Relaxed structures: R3m Sb2TeSe2(0001) on C2/c SrAl4O7(110)

6 cells of Sb2TeSe2(0001) on 2 of SrAl4O7(110), with [1-210] along [1-10]; the film is strained by +2.0% and −4.9% in the plane and +2.1% along its normal. The learned potential PET-MAD placed the film on the substrate, for up to three pairs of terminations. DFT then relaxed up to 6 Å on each side of the interface, with the rest of the substrate held and the rest of the film rigid, and the same atoms of each slab alone.

The interface (48 Al, 84 O, 36 Sb, 36 Se, 12 Sr and 18 Te atoms), relaxed in r2SCAN+rVV10:
234
Lattice="-1.8012 7.7044 0 -11.0682 0 0 0 0 64" pbc="T T F"
O -8.053 6.036 6.732
O -2.519 6.036 6.732
O -8.658 1.975 7.248
O -3.124 1.975 7.248
Al -12.146 5.313 7.182
Al -6.612 5.313 7.182
O -10.878 6.394 7.383
O -5.344 6.394 7.383
Sr -10.614 0.814 7.498
Sr -5.08 0.814 7.498
Al -9.27 6.119 7.996
Al -3.736 6.119 7.996
O -6.564 3.835 8.057
O -1.03 3.835 8.057
Al -8.206 3.027 8.479
Al -2.672 3.027 8.479
O -9.335 4.457 8.743
O -3.801 4.457 8.743
O -8.644 7.379 9.011
O -3.11 7.379 9.011
Al -10.879 3.785 9.41
Al -5.345 3.785 9.41
O -10.543 2.111 9.678
O -5.009 2.111 9.678
O -7.761 2.392 10.063
O -2.227 2.392 10.063
Al -7.399 0.696 10.287
Al -1.865 0.696 10.287
O -11.422 4.804 10.676
O -5.888 4.804 10.676
O -8.983 0.021 10.838
O -3.449 0.021 10.838
Al -10.166 1.314 11.18
Al -4.632 1.314 11.18
O -6.221 0.597 11.647
O -0.687 0.597 11.647
Al -10.877 6.133 11.639
Al -5.342 6.133 11.639
Sr -7.753 3.866 12.116
Sr -2.219 3.866 12.116
O -9.305 5.87 12.353
O -3.771 5.87 12.353
O -9.62 2.233 12.527
O -4.086 2.233 12.527
O -12.072 6.279 12.921
O -6.538 6.279 12.921
Al -8.112 7.034 12.911
Al -2.578 7.034 12.911
Al -10.161 2.703 14.101
Al -4.627 2.703 14.101
O -11.735 3.458 14.091
O -6.201 3.458 14.091
O -8.653 7.504 14.485
O -3.119 7.504 14.485
O -8.968 3.868 14.659
O -3.434 3.868 14.659
Sr -10.52 5.871 14.896
Sr -4.986 5.871 14.896
O -10.254 1.434 15.362
O -4.72 1.434 15.362
Al -7.394 3.62 15.373
Al -1.86 3.62 15.373
Al -6.309 0.718 15.836
Al -0.775 0.718 15.836
O -7.487 2.023 16.179
O -1.953 2.023 16.179
O -6.853 4.965 16.316
O -1.319 4.965 16.316
Al -9.076 1.347 16.708
Al -3.542 1.347 16.708
O -10.52 7.37 16.976
O -4.986 7.37 16.976
O -7.753 7.637 17.346
O -2.219 7.637 17.346
Al -7.395 5.956 17.614
Al -1.861 5.956 17.614
O -9.619 2.338 18.006
O -4.085 2.338 18.006
O -8.985 5.28 18.143
O -3.451 5.28 18.143
Al -10.162 6.585 18.486
Al -4.628 6.585 18.486
Al -9.078 3.683 18.949
Al -3.543 3.683 18.949
O -11.752 5.869 18.96
O -6.218 5.869 18.96
Sr -5.952 1.432 19.426
Sr -0.418 1.432 19.426
O -7.504 3.435 19.663
O -1.97 3.435 19.663
O -9.62 7.504 19.837
O -4.086 7.504 19.837
O -10.271 3.845 20.231
O -4.737 3.845 20.231
Al -11.845 4.6 20.221
Al -6.311 4.6 20.221
Al -8.36 0.269 21.411
Al -2.826 0.269 21.411
O -9.934 1.024 21.401
O -4.4 1.024 21.401
O -6.852 5.07 21.795
O -1.318 5.07 21.795
O -7.167 1.433 21.969
O -1.633 1.433 21.969
Sr -8.719 3.437 22.206
Sr -3.185 3.437 22.206
O -10.24 6.675 22.634
Al -11.129 1.177 22.681
Al -5.592 1.191 22.69
O -4.693 6.704 22.678
Al -11.826 5.985 23.137
Al -6.289 5.991 23.128
O -7.462 7.293 23.485
O -1.937 7.285 23.49
O -10.611 2.527 23.626
O -5.054 2.527 23.658
Al -9.058 6.611 23.982
Al -3.521 6.605 24.041
O -8.724 4.925 24.242
O -3.156 4.923 24.328
O -5.91 5.213 24.629
O -11.482 5.2 24.657
Al -11.137 3.516 24.925
Al -5.598 3.537 24.946
O -9.668 7.672 25.191
O -4.022 7.587 25.362
O -7.186 2.915 25.533
O -1.632 2.844 25.559
Al -8.354 4.278 25.835
Al -2.779 4.202 25.871
Al -7.277 1.245 26.208
Al -1.717 1.216 26.349
O -9.942 3.444 26.258
O -4.415 3.514 26.338
Sr -6.064 6.663 26.648
O -5.647 0.984 26.743
Sr -11.392 6.679 26.683
O -11.199 0.993 27.059
O -7.942 5.367 27.058
O -2.184 5.156 27.204
Al -9.946 2.116 27.403
Al -4.511 2.091 27.378
O -8.481 1.254 27.465
O -3.002 1.324 27.528
Te -2.581 4.768 29.379
Te -9.793 3.477 29.8
Te -5.609 2.151 29.902
Te -1.624 0.741 30.002
Te -6.598 5.936 30.031
Te -10.522 7.213 30.119
Sb -1.103 3.141 31.472
Sb -4.707 4.339 31.579
Sb -3.943 0.423 31.733
Sb -8.214 1.833 31.712
Sb -1.849 6.77 31.753
Sb -8.878 5.653 32.038
Se -10.301 1.331 33.437
Se -6.388 0.086 33.51
Se -4.171 6.508 33.639
Se -3.21 2.653 33.663
Se -7.215 3.946 33.735
Se -11.163 5.193 33.73
Sb -1.531 1.024 35.486
Sb -5.52 2.308 35.486
Sb -9.51 3.592 35.486
Sb -2.431 4.876 35.486
Sb -6.421 6.16 35.486
Sb -10.411 7.444 35.486
Se -3.886 0.612 37.02
Se -7.876 1.896 37.02
Se -0.797 3.18 37.02
Se -4.787 4.464 37.02
Se -8.776 5.748 37.02
Se -1.698 7.032 37.02
Te -6.315 0.067 40.096
Te -10.305 1.351 40.096
Te -3.226 2.635 40.096
Te -7.216 3.919 40.096
Te -11.205 5.203 40.096
Te -4.127 6.487 40.096
Sb -1.571 0.962 41.892
Sb -5.561 2.246 41.892
Sb -9.55 3.53 41.892
Sb -2.472 4.814 41.892
Sb -6.461 6.098 41.892
Sb -10.451 7.382 41.892
Se -3.918 0.554 43.774
Se -7.908 1.839 43.774
Se -0.829 3.123 43.774
Se -4.819 4.407 43.774
Se -8.808 5.691 43.774
Se -1.73 6.975 43.774
Sb -6.25 0.167 45.611
Sb -10.239 1.452 45.611
Sb -3.161 2.736 45.611
Sb -7.15 4.02 45.611
Sb -11.14 5.304 45.611
Sb -4.061 6.588 45.611
Se -1.527 1.04 47.145
Se -5.516 2.324 47.145
Se -9.506 3.608 47.145
Se -2.427 4.892 47.145
Se -6.417 6.176 47.145
Se -10.407 7.46 47.145
Te -3.956 0.494 50.221
Te -7.945 1.779 50.221
Te -0.867 3.063 50.221
Te -4.856 4.347 50.221
Te -8.846 5.631 50.221
Te -1.767 6.915 50.221
Sb -6.29 0.105 52.017
Sb -10.28 1.39 52.017
Sb -3.201 2.674 52.017
Sb -7.191 3.958 52.017
Sb -11.18 5.242 52.017
Sb -4.102 6.526 52.017
Se -1.525 1.038 53.895
Se -5.515 2.322 53.895
Se -9.504 3.606 53.895
Se -2.426 4.89 53.895
Se -6.415 6.174 53.895
Se -10.405 7.458 53.895
Sb -3.837 0.683 55.748
Sb -7.827 1.967 55.748
Sb -11.816 3.251 55.748
Sb -4.738 4.535 55.748
Sb -8.727 5.819 55.748
Sb -12.717 7.104 55.748
Se -6.185 0.281 57.273
Se -10.175 1.565 57.273
Se -3.096 2.849 57.273
Se -7.086 4.133 57.273
Se -11.076 5.417 57.273
Se -3.997 6.701 57.273

The strained slab of R3m Sb2TeSe2(0001) alone (36 Sb, 36 Se and 18 Te atoms), relaxed in r2SCAN+rVV10:
90
Lattice="-1.8012 7.7044 0 -11.0682 0 0 0 0 40.32" pbc="T T F"
Te -1.668 0.82 6.508
Te -5.658 2.104 6.508
Te -9.649 3.388 6.508
Te -2.569 4.673 6.509
Te -6.559 5.957 6.509
Te -10.549 7.241 6.508
Sb -3.989 0.446 8.301
Sb -7.979 1.73 8.3
Sb -0.9 3.014 8.301
Sb -4.89 4.297 8.3
Sb -8.88 5.582 8.3
Sb -1.801 6.866 8.301
Se -6.317 0.073 10.164
Se -10.306 1.357 10.164
Se -3.228 2.641 10.165
Se -7.217 3.925 10.164
Se -11.207 5.209 10.165
Se -4.128 6.493 10.164
Sb -1.531 1.018 12.021
Sb -5.52 2.302 12.021
Sb -9.51 3.586 12.021
Sb -2.431 4.87 12.021
Sb -6.421 6.154 12.021
Sb -10.41 7.439 12.021
Se -3.886 0.606 13.555
Se -7.876 1.89 13.555
Se -0.797 3.174 13.555
Se -4.787 4.458 13.555
Se -8.776 5.743 13.555
Se -1.698 7.027 13.555
Te -6.315 0.061 16.631
Te -10.305 1.345 16.631
Te -3.226 2.629 16.631
Te -7.216 3.913 16.631
Te -11.205 5.197 16.631
Te -4.127 6.481 16.631
Sb -1.571 0.956 18.427
Sb -5.56 2.24 18.427
Sb -9.55 3.524 18.427
Sb -2.471 4.808 18.427
Sb -6.461 6.092 18.427
Sb -10.451 7.377 18.427
Se -3.918 0.549 20.309
Se -7.907 1.833 20.309
Se -0.829 3.117 20.309
Se -4.819 4.401 20.309
Se -8.808 5.685 20.309
Se -1.73 6.97 20.309
Sb -6.25 0.162 22.146
Sb -10.239 1.446 22.146
Sb -3.161 2.73 22.146
Sb -7.15 4.014 22.146
Sb -11.14 5.298 22.146
Sb -4.061 6.582 22.146
Se -1.527 1.034 23.68
Se -5.516 2.318 23.68
Se -9.506 3.602 23.68
Se -2.427 4.886 23.68
Se -6.417 6.17 23.68
Se -10.406 7.455 23.68
Te -3.955 0.489 26.756
Te -7.945 1.773 26.756
Te -0.867 3.057 26.756
Te -4.856 4.341 26.756
Te -8.846 5.625 26.756
Te -1.767 6.91 26.756
Sb -6.29 0.1 28.552
Sb -10.28 1.384 28.552
Sb -3.201 2.668 28.552
Sb -7.191 3.952 28.552
Sb -11.18 5.236 28.552
Sb -4.102 6.521 28.552
Se -1.525 1.032 30.43
Se -5.514 2.316 30.43
Se -9.504 3.6 30.43
Se -2.425 4.884 30.43
Se -6.415 6.168 30.43
Se -10.405 7.453 30.43
Sb -3.837 0.678 32.283
Sb -7.827 1.962 32.283
Sb -11.816 3.246 32.283
Sb -4.738 4.53 32.283
Sb -8.727 5.814 32.283
Sb -12.717 7.098 32.283
Se -6.185 0.276 33.808
Se -10.175 1.56 33.808
Se -3.096 2.844 33.808
Se -7.086 4.128 33.808
Se -11.075 5.412 33.808
Se -3.997 6.696 33.808
